Relaxed structures: P4/mmm TiAlN2(001) [rock salt (100)] on P-4m2 AlInAs2(001) [zincblende (100)]

4 cells of TiAlN2(001) on 2 of AlInAs2(001), with [010] along [110]; the film is strained by +0.1% and +0.1% in the plane and +0.2% along its normal. The learned potential PET-MAD placed the film on the substrate, for up to three pairs of terminations. DFT then relaxed up to 6 Å on each side of the interface, with the rest of the substrate held and the rest of the film rigid, and the same atoms of each slab alone.

The interface (20 Al, 16 As, 8 In, 24 N and 12 Ti atoms), relaxed in r2SCAN+rVV10:
80
Lattice="4.1398 4.1398 0 -4.1398 4.1398 0 0 0 48" pbc="T T F"
In -0.003 0.006 6.992
As 0 2.473 7.192
As 0.002 5.818 7.192
Al -2.069 6.206 8.619
Al 2.068 6.207 8.621
As -2.086 4.137 9.995
As 2.087 4.136 9.993
In 0 0 11.591
In 0 4.14 11.591
As 0 2.07 13.192
As 0 6.21 13.192
Al -2.07 2.07 14.54
Al 2.07 2.07 14.54
As -2.07 4.14 15.888
As 2.07 4.14 15.888
In 0 0 17.489
In 0 4.14 17.489
As 0 2.07 19.09
As 0 6.21 19.09
Al -2.07 2.07 20.438
Al 2.07 2.07 20.438
As -2.07 4.14 21.786
As 2.07 4.14 21.786
In 0 0 23.387
In 0 4.14 23.387
As -0.001 2.096 25.005
As -0.001 6.196 24.962
Al -2.013 6.248 26.362
Al 2.011 6.248 26.361
As -2.409 4.222 27.741
As 2.407 4.222 27.741
In -0.001 3.281 28.12
Ti -2.082 3.971 30.426
Ti 2.078 3.97 30.426
Ti -0.003 1.845 30.5
N -0.002 3.997 30.636
N -2.068 6.041 30.629
Ti -0.002 6.043 30.609
N 2.064 6.041 30.629
N -0.002 8.097 30.66
N -0.002 1.919 32.645
N -2.069 3.977 32.643
Al -0.002 3.963 32.61
N 2.064 3.977 32.643
Al -2.087 6.049 32.611
N -0.002 6.045 32.645
Al 2.083 6.048 32.611
Al -0.002 8.125 32.626
Ti -0.002 1.913 34.728
Ti -2.073 3.982 34.722
N -0.002 3.981 34.743
Ti 2.068 3.982 34.722
Ti -0.002 6.048 34.718
N -2.073 6.05 34.739
N 2.068 6.05 34.739
N -0.002 8.121 34.736
N -0.002 1.911 36.822
N -2.072 3.981 36.822
Al -0.002 3.981 36.822
N 2.068 3.98 36.822
Al -2.072 6.05 36.822
N -0.002 6.05 36.822
Al 2.068 6.05 36.822
Al -0.002 8.12 36.822
Ti -0.003 1.909 38.903
Ti -2.073 3.979 38.903
N -0.003 3.98 38.897
Ti 2.067 3.979 38.903
N -2.073 6.05 38.897
Ti -0.003 6.049 38.903
N 2.067 6.05 38.897
N -0.003 8.12 38.897
Al -0.002 3.983 40.972
Al -2.072 6.053 40.972
Al 2.068 6.053 40.972
Al -0.002 8.123 40.972
N -0.007 1.91 41.06
N -2.077 3.98 41.06
N 2.063 3.98 41.06
N -0.007 6.05 41.06

The strained slab of P4/mmm TiAlN2(001) [rock salt (100)] alone (12 Al, 24 N and 12 Ti atoms), relaxed in r2SCAN+rVV10:
48
Lattice="4.1398 4.1398 0 -4.1398 4.1398 0 0 0 24" pbc="T T F"
N -0.002 3.989 6.741
N -2.072 6.059 6.741
N 2.068 6.059 6.741
N -0.002 8.129 6.741
Ti -0.002 1.918 6.789
Ti -2.072 3.989 6.789
Ti 2.068 3.989 6.789
Ti -0.002 6.059 6.789
N -0.002 1.919 8.805
N -2.072 3.989 8.805
Al -0.002 3.989 8.816
N 2.068 3.989 8.806
Al -2.072 6.059 8.816
N -0.002 6.059 8.806
Al 2.068 6.059 8.816
Al -0.002 8.129 8.816
Ti -0.002 1.919 10.903
Ti -2.072 3.989 10.902
N -0.002 3.989 10.893
Ti 2.068 3.989 10.903
N -2.071 6.059 10.893
Ti -0.002 6.059 10.903
N 2.068 6.059 10.893
N -0.002 8.129 10.893
N -0.001 1.919 12.986
N -2.071 3.989 12.986
Al -0.001 3.989 12.986
N 2.068 3.989 12.986
Al -2.071 6.059 12.986
N -0.001 6.059 12.986
Al 2.068 6.059 12.986
Al -0.002 8.129 12.986
Ti -0.002 1.918 15.067
Ti -2.072 3.988 15.067
N -0.002 3.988 15.061
Ti 2.068 3.988 15.067
N -2.072 6.058 15.061
Ti -0.002 6.058 15.067
N 2.068 6.058 15.061
N -0.002 8.128 15.061
Al -0.001 3.991 17.137
Al -2.071 6.061 17.137
Al 2.069 6.061 17.137
Al -0.001 8.131 17.137
N -0.006 1.919 17.224
N -2.076 3.989 17.224
N 2.064 3.988 17.224
N -0.006 6.058 17.224

The interface (20 Al, 16 As, 8 In, 24 N and 12 Ti atoms), relaxed in r2SCAN+rVV10:
80
Lattice="4.1398 4.1398 0 -4.1398 4.1398 0 0 0 48" pbc="T T F"
In -0.003 0.006 6.997
As 0 2.473 7.197
As 0.002 5.818 7.197
Al -2.069 6.206 8.624
Al 2.068 6.207 8.626
As -2.086 4.137 9.999
As 2.087 4.136 9.998
In 0 0 11.596
In 0 4.14 11.596
As 0 2.07 13.197
As 0 6.21 13.197
Al -2.07 2.07 14.545
Al 2.07 2.07 14.545
As -2.07 4.14 15.893
As 2.07 4.14 15.893
In 0 0 17.494
In 0 4.14 17.494
As 0 2.07 19.095
As 0 6.21 19.095
Al -2.07 2.07 20.443
Al 2.07 2.07 20.443
As -2.07 4.14 21.791
As 2.07 4.14 21.791
In 0 0 23.392
In 0 4.14 23.392
As 0 6.198 24.942
As 0 2.089 25.027
Al -1.98 6.194 26.363
Al 1.979 6.194 26.363
As -2.364 4.168 27.714
As 2.363 4.168 27.714
In 0 3.106 28.099
Al -2.1 4.198 30.25
Al 2.099 4.198 30.25
Al 0 2.051 30.538
N -2.117 2.128 30.643
N 2.116 2.128 30.643
N 0 4.271 30.635
N -0.001 0.028 30.668
Al 0 6.279 30.696
Ti 0 4.194 32.632
Ti -0.001 0.062 32.689
Ti -2.064 2.132 32.658
N -0.001 2.126 32.693
Ti 2.063 2.132 32.658
N -2.067 4.2 32.828
N 2.067 4.2 32.828
N 0 6.272 32.759
N 0 0.065 34.845
N -2.066 2.13 34.841
Al 0 2.134 34.815
N 2.065 2.13 34.841
Al -2.064 4.2 34.81
N 0 4.196 34.839
Al 2.063 4.2 34.81
Al 0 6.264 34.803
Ti 0 0.06 36.927
Ti -2.07 2.13 36.927
N 0 2.13 36.927
Ti 2.07 2.13 36.927
N -2.07 4.2 36.927
Ti 0 4.2 36.927
N 2.069 4.2 36.927
N 0 6.27 36.927
N -0.001 0.06 39.004
N -2.071 2.13 39.004
Al 0 2.13 39.004
N 2.069 2.129 39.004
Al -2.07 4.2 39.004
N -0.001 4.199 39.004
Al 2.07 4.2 39.004
Al 0 6.27 39.004
Ti -0.005 0.057 41.009
Ti -2.075 2.127 41.009
Ti 2.064 2.127 41.009
Ti -0.005 4.197 41.009
N -0.005 2.128 41.056
N -2.075 4.198 41.056
N 2.065 4.198 41.056
N -0.005 6.268 41.056

The strained slab of P4/mmm TiAlN2(001) [rock salt (100)] alone (12 Al, 24 N and 12 Ti atoms), relaxed in r2SCAN+rVV10:
48
Lattice="4.1398 4.1398 0 -4.1398 4.1398 0 0 0 24" pbc="T T F"
N 0 0.056 6.742
N -2.07 2.126 6.742
N 2.07 2.126 6.742
N 0 4.196 6.742
Al 0 2.126 6.851
Al -2.07 4.196 6.851
Al 2.07 4.196 6.851
Al 0 6.266 6.851
Ti 0 0.056 8.903
Ti -2.07 2.126 8.903
N 0 2.126 8.9
Ti 2.07 2.126 8.903
N -2.07 4.196 8.9
Ti 0 4.196 8.903
N 2.07 4.196 8.9
N 0 6.265 8.9
N 0.001 0.056 11.002
N -2.069 2.126 11.002
Al 0.001 2.126 10.997
N 2.07 2.126 11.002
Al -2.069 4.196 10.997
N 0.001 4.196 11.002
Al 2.07 4.196 10.997
Al 0.001 6.265 10.997
Ti 0.001 0.056 13.092
Ti -2.069 2.126 13.092
N 0.001 2.126 13.092
Ti 2.071 2.126 13.092
N -2.069 4.196 13.092
Ti 0.001 4.196 13.092
N 2.071 4.196 13.092
N 0.001 6.265 13.092
N 0 0.055 15.169
N -2.07 2.125 15.169
Al 0.001 2.126 15.17
N 2.07 2.125 15.169
Al -2.069 4.196 15.17
N 0 4.195 15.169
Al 2.071 4.196 15.17
Al 0.001 6.265 15.17
Ti -0.004 0.053 17.174
Ti -2.074 2.123 17.174
N -0.004 2.124 17.222
Ti 2.066 2.123 17.174
N -2.074 4.194 17.222
Ti -0.004 4.193 17.174
N 2.066 4.194 17.222
N -0.004 6.263 17.222
